Relaxed structures from a DFT study of interstitial H near the interface of amorphous HfO2 on amorphous InGaZnO4

They can include metastable forms and reference structures, such as a clean host or a free molecule. Learned potentials proposed many of the starting structures, and made any amorphous part.

A periodic cell (Ga20HHf40In20O160Zn20, charge -1), relaxed in r2SCAN:
261
Lattice="11 0 0 0 11 0 0 0 26.3517" pbc="T T T"
O 7.887 1.025 0.035
O 6.066 8.386 0.084
In 1.73 9.317 0.225
O 4.38 5.708 0.441
O 5.184 0.082 0.458
Ga 0.876 4.348 0.72
O 3.439 8.263 0.674
In 9.518 2.171 0.884
O 10.379 5.603 0.885
Zn 5.232 2.021 0.998
O 0.21 7.972 1.112
O 7.621 9.772 1.523
Zn 6.983 7.497 1.587
O 7.182 5.422 1.694
In 4.839 9.567 1.813
In 9.695 9.583 1.844
O 0.745 10.301 1.832
In 1.878 1.044 1.915
Zn 7.269 0.598 2.042
O 0.776 2.86 1.996
O 1.844 5.383 1.978
O 3.664 2.142 2.196
Ga 8.995 5.514 2.232
In 3.642 6.598 2.225
O 6.659 2.433 2.308
O 8.793 7.463 2.287
Ga 0.647 6.777 2.464
O 9.269 0.842 2.616
O 9.231 3.662 2.641
O 5.369 7.754 2.776
O 3.196 10.436 2.827
Zn 2.936 3.765 2.88
Zn 6.193 4.2 2.917
O 1.972 7.836 3.129
O 4.495 4.867 3.442
O 5.837 10.876 3.36
O 10.456 5.936 3.635
Ga 1.601 9.621 3.576
Zn 4.208 0.92 3.724
Zn 8.142 2.447 3.843
In 0.098 3.853 3.801
O 10.34 9.301 3.909
O 1.224 0.618 4.089
O 7.666 6.007 4.516
In 9.127 7.617 4.503
In 10.187 0.386 4.586
O 1.991 4.008 4.568
In 5.794 7.221 4.759
Ga 6.835 10.406 4.804
O 3.674 6.826 4.903
O 6.73 3.297 4.969
O 7.304 8.683 4.953
O 8.154 0.714 5.188
O 10.177 2.624 5.179
O 3.705 1.728 5.387
O 2.065 9.438 5.435
In 3.649 4.815 5.531
Ga 7.248 4.815 5.859
In 2.004 0.616 6.112
Zn 5.397 2.177 6.051
Ga 2.994 7.997 6.102
O 5.934 0.118 6.253
O 5.634 5.62 6.286
O 9.918 7.516 6.452
O 10.953 10.752 6.476
O 4.757 8.476 6.663
Zn 0.394 8.803 6.749
Ga 10.6 3.03 6.936
Ga 7.71 0.978 7.067
O 0.079 4.751 7.325
O 8.335 4.856 7.342
O 1.811 7.395 7.352
Ga 4.87 10.154 7.426
O 3.29 4.469 7.537
Ga 9.752 6.063 7.524
O 0.968 1.913 7.614
O 6.454 2.267 7.66
Zn 5.558 6.966 7.712
O 3.136 10.722 7.736
O 9.166 2.158 7.77
O 8.464 10.558 7.953
Zn 1.737 5.572 8.055
In 10.367 0.361 8.448
O 7.198 7.247 8.649
O 0.617 9.526 8.773
In 7.754 3.475 8.916
O 5.808 10.453 8.929
Zn 1.965 2.285 9.183
Ga 4.18 4.536 9.25
O 4.462 6.468 9.186
In 7.543 9.191 9.194
O 10.252 6.567 9.26
Ga 2.386 10.005 9.307
Zn 5.424 1.362 9.424
O 3.884 2.666 9.538
Ga 10.888 8.242 9.912
O 6.074 4.526 9.962
O 2.409 5.334 10.042
O 3.64 8.943 10.114
O 1.988 0.45 10.318
O 7.057 2.013 10.289
O 9.961 0.908 10.405
O 9.281 8.957 10.434
Ga 3.139 7.121 10.476
O 8.977 3.96 10.59
In 6.327 6.639 10.559
Ga 9.634 5.672 10.777
O 1.336 7.766 10.919
O 1.31 2.765 10.958
O 6.506 8.78 11.016
O 4.927 0.607 11.221
Ga 4.942 9.768 11.275
In 8.169 0.693 11.38
Zn 0.475 0.448 11.565
In 3.31 1.822 11.576
Ga 1.738 4.413 11.611
O 8.217 6.466 11.614
Zn 6.764 3.434 11.699
O 4.512 6.743 11.784
O 0.023 5.167 11.881
O 3.519 3.932 12.132
In 9.9 3.217 12.433
In 8.845 8.544 12.502
H 2.307 9.487 12.543
O 10.793 9.817 12.525
Ga 1.181 8.388 12.838
O 7.928 2.226 12.89
Ga 4.425 5.305 12.89
O 7.842 10.537 13.015
O 6.194 4.624 13.123
O 4.654 9.545 13.067
O 10.801 1.522 13.187
O 10.571 7.424 13.312
O 2.661 1.021 13.372
O 2.15 6.693 13.449
O 1.227 3.894 13.597
Zn 7.855 5.849 13.666
O 7.573 7.729 13.897
Zn 5.936 8.532 13.905
O 9.464 4.607 13.973
Hf 0.342 5.74 14.116
Zn 3.207 10.241 14.1
Zn 10.278 10.739 14.058
Hf 1.429 2.117 14.475
Hf 7.356 0.963 14.599
O 4.32 5.536 14.737
O 1.835 8.791 14.902
O 5.615 2.255 15.048
Hf 3.086 7.179 15.314
Hf 5.726 4.242 15.362
O 8.885 10.882 15.39
O 0.598 0.289 15.537
O 4.842 8.219 15.532
O 7.407 5.191 15.617
O 8.402 2.371 15.707
O 1.736 5.681 15.85
O 6.054 10.83 15.765
O 2.856 2.61 15.878
O 0.062 2.777 15.939
O 10.283 6.006 15.901
O 3.251 10.768 16.048
Hf 9.232 4.282 16.142
Hf 4.498 1.229 16.506
Hf 9.92 1.166 16.572
Hf 1.321 9.719 16.709
O 7.566 7.828 16.934
Hf 6.013 9.103 17.017
O 2.464 7.82 17.231
O 10.83 8.243 17.161
O 5.446 4.331 17.321
Hf 0.651 6.405 17.438
Hf 1.762 3.319 17.506
O 10.911 4.329 17.674
O 10.314 10.581 17.812
O 8.349 4.609 17.943
O 5.856 1.504 18.025
Hf 6.793 6.094 18.136
O 5.197 7.496 18.091
Hf 9.034 8.681 18.135
O 9.285 1.936 18.332
O 3.465 2.276 18.291
O 7.569 10.094 18.329
O 2.168 10.247 18.404
O 2.139 5.11 18.584
O 4.925 10.039 18.554
O 0.993 1.933 18.676
Hf 3.537 8.505 19.035
Hf 5.229 3.241 19.135
Hf 9.819 3.735 19.283
O 10.609 6.15 19.332
O 8.156 7.15 19.258
Hf 6.287 0.264 19.695
Hf 9.819 0.388 19.67
Hf 2.583 0.819 19.696
O 5.856 5.28 19.714
O 1.675 7.759 19.74
O 9.998 9.06 19.943
O 6.838 2.503 20.172
O 4.567 1.266 20.392
Hf 1.391 5.75 20.372
O 8.651 4.734 20.543
O 8.136 0.065 20.729
O 0.584 0.181 20.671
O 0.408 4.033 20.729
O 4.261 7.6 20.709
O 2.989 9.917 20.655
O 9.725 2.162 20.783
O 4.174 3.828 20.787
Hf 9.273 6.628 20.939
Hf 0.822 9.109 21.061
O 2.287 2.018 21.379
O 5.999 9.938 21.46
Hf 4.681 5.714 21.577
Hf 7.515 3.547 21.743
O 0.158 7.033 21.772
Hf 0.404 2.257 21.887
O 7.938 7.817 21.862
O 2.547 5.91 21.995
Hf 4.13 2.329 22.315
O 6.519 5.216 22.29
Hf 4.197 9.215 22.271
Hf 7.912 9.772 22.337
O 10.095 9.57 22.549
O 2.096 8.67 22.633
O 4.023 0.222 22.847
O 6.162 2.409 22.879
O 8.957 5.629 22.873
O 5.11 7.389 23.122
O 4.165 4.282 23.21
O 8.704 2.909 23.26
O 0.623 0.821 23.462
O 0.407 3.408 23.538
Hf 1.533 6.942 23.452
Hf 7.248 6.732 23.572
O 8.516 0.139 23.95
O 7.286 8.777 24.087
O 3.264 2.126 24.3
Hf 9.688 4.416 24.361
Hf 10.39 10.428 24.358
O 3.963 9.262 24.527
O 6.118 0.3 24.561
Hf 7.315 1.978 24.57
O 0.091 6.018 24.611
O 2.953 6.317 24.705
Hf 4.121 0.241 24.869
O 5.897 5.82 24.893
O 0.601 8.633 24.882
Hf 1.203 2.06 25.016
Hf 4.004 4.337 25.174
O 8.483 6.349 25.268
Hf 4.576 7.399 25.326
O 8.245 3.584 25.634
O 5.571 3.055 25.729
Hf 7.26 10.011 25.773
O 10.78 0.81 25.915
O 10.747 3.343 25.936
Hf 10.149 7.281 25.866
O 9.294 9.264 25.891
O 2.263 3.686 26.017
O 2.375 0.391 26.111
Zn 6.841 4.803 26.256

A periodic cell (Ga20HHf40In20O160Zn20, charge -1), relaxed in r2SCAN:
261
Lattice="11 0 0 0 11 0 0 0 26.3517" pbc="T T T"
O 7.88 1.063 0.051
O 6.064 8.405 0.101
In 1.739 9.322 0.237
O 4.385 5.721 0.428
O 5.186 0.096 0.451
Ga 0.871 4.355 0.717
O 3.455 8.277 0.665
In 9.538 2.182 0.902
O 10.367 5.599 0.869
Zn 5.25 2.037 1.005
O 0.237 7.962 1.114
O 7.623 9.801 1.529
Zn 6.992 7.527 1.608
O 7.189 5.45 1.703
In 4.853 9.587 1.824
O 0.755 10.306 1.833
In 1.883 1.058 1.914
In 9.703 9.594 1.861
O 0.752 2.859 1.976
O 1.851 5.386 1.975
Zn 7.288 0.621 2.083
O 3.664 2.167 2.186
Ga 9.005 5.535 2.241
In 3.66 6.61 2.217
O 6.648 2.446 2.34
O 8.811 7.488 2.281
Ga 0.677 6.792 2.483
O 9.289 0.844 2.619
O 9.233 3.678 2.648
O 5.373 7.773 2.788
O 3.207 10.46 2.825
Zn 2.965 3.787 2.901
Zn 6.22 4.227 2.943
O 2.01 7.849 3.13
O 4.515 4.904 3.447
O 5.848 10.886 3.391
O 10.47 5.955 3.632
Ga 1.619 9.634 3.585
Zn 4.229 0.953 3.718
In 0.116 3.866 3.798
Zn 8.16 2.482 3.87
O 10.364 9.315 3.92
O 1.235 0.636 4.083
O 7.685 6.03 4.514
In 9.145 7.637 4.52
In 10.203 0.399 4.603
O 2.008 4.026 4.581
In 5.802 7.238 4.772
Ga 6.844 10.423 4.842
O 6.762 3.338 5.003
O 3.682 6.835 4.956
O 7.319 8.7 4.968
O 8.166 0.745 5.191
O 10.206 2.649 5.194
O 3.741 1.757 5.387
O 2.07 9.45 5.445
In 3.686 4.814 5.55
Ga 7.287 4.862 5.886
In 2.023 0.661 6.095
Zn 5.423 2.217 6.069
Ga 3.007 8.025 6.136
O 5.984 0.129 6.331
O 5.671 5.663 6.333
O 9.953 7.556 6.469
O 10.979 10.79 6.51
O 4.775 8.501 6.705
Zn 0.404 8.848 6.783
Ga 10.649 3.081 6.941
Ga 7.76 1.03 7.067
O 0.107 4.802 7.369
O 8.357 4.95 7.389
O 1.855 7.473 7.446
Ga 4.887 10.175 7.457
O 1.01 1.96 7.628
O 3.314 4.505 7.579
Ga 9.801 6.131 7.575
O 6.479 2.294 7.69
Zn 5.603 7.021 7.744
O 3.153 10.759 7.71
O 9.2 2.214 7.77
O 8.48 10.608 7.994
Zn 1.765 5.618 8.058
In 10.387 0.44 8.476
O 7.222 7.358 8.725
In 7.812 3.531 8.924
O 0.596 9.562 8.857
O 5.734 10.438 9.066
Zn 2.039 2.282 9.181
Ga 2.376 10.022 9.239
Ga 4.223 4.543 9.257
O 4.526 6.477 9.263
O 10.328 6.663 9.323
In 7.662 9.261 9.337
Zn 5.519 1.459 9.408
O 3.945 2.675 9.561
O 6.088 4.524 10.011
O 3.635 8.924 10.015
O 2.418 5.375 10.094
Ga 10.963 8.307 10.079
O 2.184 0.46 10.325
O 7.143 2.066 10.29
O 10.041 0.966 10.464
O 9.11 3.984 10.54
Ga 3.156 7.118 10.479
In 6.364 6.606 10.553
O 9.354 8.961 10.678
Ga 9.686 5.705 10.789
Ga 5.013 9.909 10.887
O 1.364 2.733 10.982
O 1.45 7.898 11.12
O 6.457 8.752 11.182
In 8.16 0.558 11.302
O 5.129 0.673 11.363
Zn 0.623 0.615 11.541
In 3.422 1.819 11.588
Ga 1.73 4.398 11.634
O 8.214 6.411 11.64
Zn 6.694 3.313 11.733
O 0.055 5.236 11.929
O 4.522 6.799 11.928
O 3.543 3.924 12.107
In 9.821 3.152 12.375
H 3.476 8.811 12.388
In 8.622 8.427 12.607
O 0.376 9.985 12.626
O 4.129 9.447 12.708
O 7.918 2.122 12.883
Ga 4.459 5.239 12.895
Ga 1.024 8.322 13.014
O 6.184 4.533 13.15
O 8.198 10.493 13.115
O 10.834 1.583 13.239
O 2.749 1.025 13.395
O 10.407 7.468 13.419
Zn 5.534 8.154 13.368
O 2.036 6.734 13.512
O 1.297 3.944 13.597
Zn 7.807 5.757 13.666
O 7.233 7.591 13.858
Zn 10.232 10.756 13.913
O 9.434 4.554 13.964
Hf 0.257 5.678 14.128
Zn 3.194 10.345 14.271
Hf 1.476 2.15 14.457
Hf 7.502 0.972 14.651
O 4.265 5.518 14.731
O 1.868 8.879 14.79
O 5.722 2.272 15.079
O 4.698 8.25 15.189
Hf 3 7.121 15.318
Hf 5.694 4.244 15.39
O 9.057 10.911 15.461
O 0.772 0.347 15.589
O 7.37 5.203 15.642
O 8.511 2.371 15.733
O 6.161 10.845 15.718
O 2.939 2.627 15.856
O 0.169 2.84 15.926
O 1.669 5.617 15.87
O 10.219 6.015 15.897
O 3.508 10.682 16.144
Hf 9.194 4.284 16.188
Hf 4.568 1.303 16.53
Hf 10.099 1.197 16.61
Hf 5.77 9.073 16.717
Hf 1.257 9.72 16.762
O 7.461 8.11 16.933
O 10.767 8.258 17.143
O 2.367 7.854 17.16
O 5.411 4.289 17.331
Hf 1.788 3.38 17.462
Hf 0.582 6.407 17.453
O 10.878 4.344 17.663
O 5.022 7.401 17.825
O 8.298 4.654 17.949
O 10.485 10.608 17.858
O 5.865 1.48 18.051
Hf 6.719 6.135 18.132
Hf 9.006 8.784 18.141
O 9.343 2.006 18.317
O 3.485 2.313 18.28
O 2.244 10.263 18.363
O 5.127 9.901 18.54
O 1.04 1.959 18.588
O 2.106 5.164 18.568
O 7.969 10.444 18.598
Hf 3.533 8.511 19.013
Hf 5.228 3.238 19.16
O 8.094 7.206 19.185
Hf 9.808 3.816 19.311
O 10.577 6.136 19.322
Hf 9.642 0.454 19.659
Hf 2.556 0.86 19.672
O 5.816 5.334 19.684
O 1.653 7.79 19.704
Hf 6.3 0.248 19.763
O 9.959 8.911 19.985
O 6.85 2.537 20.17
O 4.561 1.284 20.375
Hf 1.377 5.783 20.384
O 8.609 4.815 20.533
O 0.494 0.189 20.608
O 4.261 7.608 20.647
O 2.996 9.946 20.616
O 0.424 4.04 20.709
O 9.669 2.241 20.784
O 4.168 3.844 20.79
Hf 9.251 6.723 20.905
O 8.094 0.199 20.954
Hf 0.774 9.141 21.047
O 2.264 2.012 21.368
O 5.98 9.925 21.45
Hf 4.67 5.736 21.591
Hf 7.551 3.553 21.752
O 0.152 7.029 21.759
Hf 0.375 2.255 21.878
O 7.895 7.839 21.861
O 2.547 5.948 21.989
Hf 4.125 2.345 22.319
O 6.509 5.213 22.276
Hf 4.173 9.237 22.255
Hf 7.896 9.79 22.409
O 2.07 8.702 22.599
O 10.073 9.561 22.565
O 4.025 0.235 22.835
O 6.157 2.437 22.872
O 8.951 5.639 22.858
O 5.085 7.392 23.084
O 4.146 4.301 23.209
O 8.706 2.904 23.288
O 0.607 0.825 23.444
O 0.403 3.413 23.516
Hf 1.524 6.977 23.461
Hf 7.249 6.727 23.56
O 8.516 0.114 24.017
O 7.253 8.765 24.119
O 3.258 2.13 24.286
Hf 9.679 4.44 24.368
Hf 10.399 10.427 24.38
O 3.96 9.275 24.503
O 6.12 0.315 24.553
Hf 7.294 2.014 24.596
O 0.09 6.034 24.604
O 2.951 6.351 24.699
Hf 4.121 0.252 24.867
O 5.894 5.841 24.88
O 0.611 8.636 24.883
Hf 1.198 2.071 25.001
Hf 3.999 4.358 25.177
O 8.487 6.353 25.255
Hf 4.586 7.426 25.32
O 8.227 3.624 25.634
O 5.564 3.064 25.718
Hf 7.266 10.037 25.791
O 10.789 0.815 25.91
O 10.742 3.348 25.918
Hf 10.151 7.285 25.881
O 9.301 9.261 25.909
O 2.254 3.703 25.999
O 2.377 0.398 26.099
Zn 6.844 4.853 26.264

A periodic cell (Ga20HHf40In20O160Zn20, charge -1), relaxed in r2SCAN:
261
Lattice="11 0 0 0 11 0 0 0 26.3517" pbc="T T T"
O 7.891 1.061 0.051
O 6.073 8.399 0.1
In 1.748 9.315 0.241
O 4.393 5.714 0.431
O 5.192 0.092 0.451
Ga 0.876 4.35 0.717
O 3.464 8.272 0.664
In 9.55 2.175 0.906
O 10.367 5.588 0.859
Zn 5.255 2.032 1.01
O 0.242 7.953 1.115
O 7.624 9.8 1.529
Zn 6.991 7.515 1.61
O 7.189 5.441 1.705
In 4.86 9.584 1.827
O 0.76 10.299 1.829
In 1.886 1.054 1.915
In 9.705 9.589 1.857
O 0.749 2.852 1.973
O 1.852 5.38 1.977
Zn 7.297 0.62 2.088
O 3.665 2.166 2.184
Ga 9.008 5.526 2.23
In 3.664 6.604 2.219
O 6.651 2.443 2.347
O 8.812 7.48 2.273
Ga 0.681 6.788 2.487
O 9.299 0.828 2.609
O 9.233 3.67 2.645
O 5.375 7.768 2.79
O 3.21 10.457 2.823
Zn 2.972 3.781 2.914
Zn 6.22 4.225 2.958
O 2.015 7.845 3.126
O 5.848 10.884 3.387
O 4.513 4.907 3.456
O 10.467 5.948 3.625
Ga 1.621 9.63 3.581
Zn 4.231 0.95 3.718
In 0.116 3.862 3.794
Zn 8.159 2.49 3.885
O 10.364 9.306 3.913
O 1.231 0.637 4.075
O 7.672 6.033 4.523
In 9.137 7.634 4.512
In 10.197 0.395 4.59
O 2.004 4.031 4.583
In 5.795 7.244 4.781
Ga 6.838 10.425 4.843
O 6.75 3.346 5.003
O 3.678 6.842 4.961
O 7.316 8.703 4.957
O 8.159 0.752 5.179
O 10.192 2.652 5.185
O 3.731 1.767 5.377
O 2.071 9.452 5.436
In 3.67 4.828 5.565
Ga 7.27 4.866 5.896
In 2.022 0.654 6.086
Zn 5.409 2.219 6.072
Ga 3.013 8.038 6.143
O 5.971 0.137 6.322
O 5.657 5.667 6.348
O 9.951 7.548 6.455
O 10.976 10.779 6.486
O 4.78 8.516 6.697
Zn 0.401 8.839 6.773
Ga 10.633 3.085 6.934
Ga 7.737 1.031 7.061
O 0.1 4.801 7.376
O 8.345 4.953 7.394
O 1.844 7.476 7.434
Ga 4.892 10.182 7.48
O 0.994 1.958 7.607
O 3.28 4.509 7.592
Ga 9.791 6.13 7.566
O 6.466 2.302 7.687
Zn 5.609 7.047 7.75
O 3.147 10.757 7.697
O 9.181 2.216 7.755
O 8.46 10.591 7.955
Zn 1.751 5.64 8.087
In 10.364 0.421 8.43
O 7.228 7.39 8.726
O 0.595 9.567 8.842
In 7.797 3.53 8.928
Zn 2.055 2.33 9.124
O 5.717 10.462 9.083
O 4.507 6.506 9.246
Ga 2.381 10.025 9.238
Ga 4.218 4.583 9.256
O 10.327 6.661 9.311
Zn 5.494 1.435 9.415
In 7.619 9.306 9.362
O 3.942 2.707 9.561
O 6.077 4.547 10.01
O 3.643 8.942 10.01
O 2.445 5.388 10.149
Ga 10.958 8.306 10.057
O 2.152 0.496 10.277
O 7.103 2.091 10.298
O 9.955 0.979 10.393
O 9.108 3.989 10.54
In 6.357 6.628 10.544
Ga 3.177 7.164 10.539
O 9.377 8.979 10.693
Ga 9.676 5.714 10.776
O 1.359 2.755 10.957
O 1.437 7.913 11.103
Ga 4.923 9.876 11.092
O 6.47 8.762 11.179
In 8.099 0.549 11.287
Zn 0.531 0.74 11.408
O 5.088 0.701 11.38
In 3.379 1.82 11.543
O 8.211 6.412 11.644
Zn 6.638 3.31 11.73
Ga 1.707 4.413 11.654
O 0.038 5.276 11.935
O 4.551 6.73 11.902
O 3.485 3.853 12.232
In 9.743 3.193 12.413
In 8.595 8.415 12.594
O 0.688 10.171 12.695
O 4.207 9.403 12.769
O 7.881 2.109 12.891
Ga 4.446 5.211 12.902
Ga 1.16 8.393 12.979
H 1.891 0.11 13.068
O 8.296 10.498 13.109
O 10.817 1.626 13.209
O 6.177 4.511 13.166
O 2.568 0.839 13.343
O 10.478 7.605 13.399
Zn 5.511 8.162 13.367
O 2.057 6.733 13.498
O 1.232 3.978 13.622
Zn 7.765 5.767 13.675
O 7.208 7.594 13.868
Zn 10.253 10.768 13.858
O 9.41 4.608 13.971
Hf 0.244 5.77 14.109
Zn 3.563 10.134 14.361
Hf 1.415 2.203 14.492
Hf 7.495 0.969 14.654
O 4.288 5.532 14.74
O 1.9 8.859 14.825
O 5.707 2.266 15.084
Hf 3.014 7.121 15.32
O 4.705 8.284 15.28
Hf 5.7 4.244 15.4
O 9.038 10.903 15.455
O 0.734 0.364 15.577
O 8.497 2.378 15.722
O 7.368 5.211 15.672
O 6.132 10.839 15.723
O 2.926 2.631 15.82
O 0.136 2.84 15.92
O 1.67 5.64 15.862
O 10.223 6.041 15.9
O 3.433 10.749 16.142
Hf 9.213 4.297 16.183
Hf 4.577 1.308 16.547
Hf 10.068 1.172 16.605
Hf 1.308 9.745 16.729
Hf 5.854 9.052 16.769
O 7.533 8.073 16.929
O 10.814 8.274 17.143
O 2.412 7.846 17.183
O 5.404 4.265 17.336
Hf 1.806 3.388 17.473
Hf 0.61 6.424 17.456
O 10.903 4.35 17.654
O 5.093 7.401 17.866
O 10.494 10.611 17.86
O 8.327 4.637 17.952
O 5.887 1.476 18.058
Hf 6.762 6.118 18.143
Hf 9.053 8.775 18.147
O 9.349 1.997 18.321
O 3.499 2.304 18.262
O 2.262 10.266 18.365
O 5.139 9.907 18.542
O 1.054 1.987 18.612
O 2.131 5.158 18.57
O 7.973 10.419 18.586
Hf 3.552 8.51 19.015
Hf 5.244 3.231 19.17
O 8.123 7.197 19.197
Hf 9.838 3.802 19.307
O 10.599 6.137 19.321
Hf 9.666 0.444 19.663
Hf 2.569 0.855 19.678
O 5.848 5.308 19.688
O 1.672 7.786 19.71
Hf 6.321 0.248 19.768
O 9.983 8.921 19.99
O 6.863 2.523 20.182
O 4.571 1.282 20.371
Hf 1.397 5.782 20.388
O 8.634 4.798 20.527
O 0.519 0.186 20.606
O 4.276 7.599 20.65
O 3.011 9.94 20.62
O 0.441 4.042 20.714
O 9.694 2.23 20.783
O 4.173 3.841 20.791
O 8.113 0.187 20.948
Hf 9.269 6.705 20.913
Hf 0.797 9.138 21.051
O 2.28 2.007 21.376
O 5.996 9.922 21.452
Hf 4.684 5.729 21.594
Hf 7.569 3.553 21.756
O 0.169 7.024 21.762
Hf 0.393 2.255 21.884
O 7.918 7.831 21.866
O 2.562 5.944 21.995
Hf 4.139 2.342 22.324
O 6.523 5.209 22.278
Hf 4.189 9.232 22.26
Hf 7.913 9.781 22.409
O 2.088 8.697 22.605
O 10.09 9.559 22.567
O 4.04 0.231 22.837
O 6.172 2.435 22.874
O 8.961 5.624 22.854
O 5.099 7.386 23.087
O 4.16 4.296 23.211
O 8.725 2.896 23.287
O 0.619 0.821 23.446
O 0.42 3.412 23.519
Hf 1.536 6.973 23.466
Hf 7.26 6.722 23.564
O 8.527 0.111 24.015
O 7.263 8.763 24.118
O 3.271 2.127 24.289
Hf 9.69 4.435 24.372
Hf 10.41 10.423 24.383
O 3.976 9.27 24.503
O 6.131 0.313 24.556
Hf 7.31 2.008 24.595
O 0.1 6.031 24.604
O 2.962 6.344 24.702
Hf 4.131 0.247 24.871
O 5.904 5.836 24.884
O 0.621 8.632 24.885
Hf 1.209 2.065 25.004
Hf 4.006 4.353 25.18
O 8.499 6.351 25.248
Hf 4.597 7.421 25.323
O 8.233 3.624 25.629
O 5.572 3.063 25.725
Hf 7.273 10.034 25.794
O 10.8 0.808 25.911
O 10.749 3.338 25.916
Hf 10.16 7.281 25.881
O 9.309 9.258 25.91
O 2.261 3.698 26.001
O 2.386 0.392 26.098
Zn 6.837 4.833 26.271
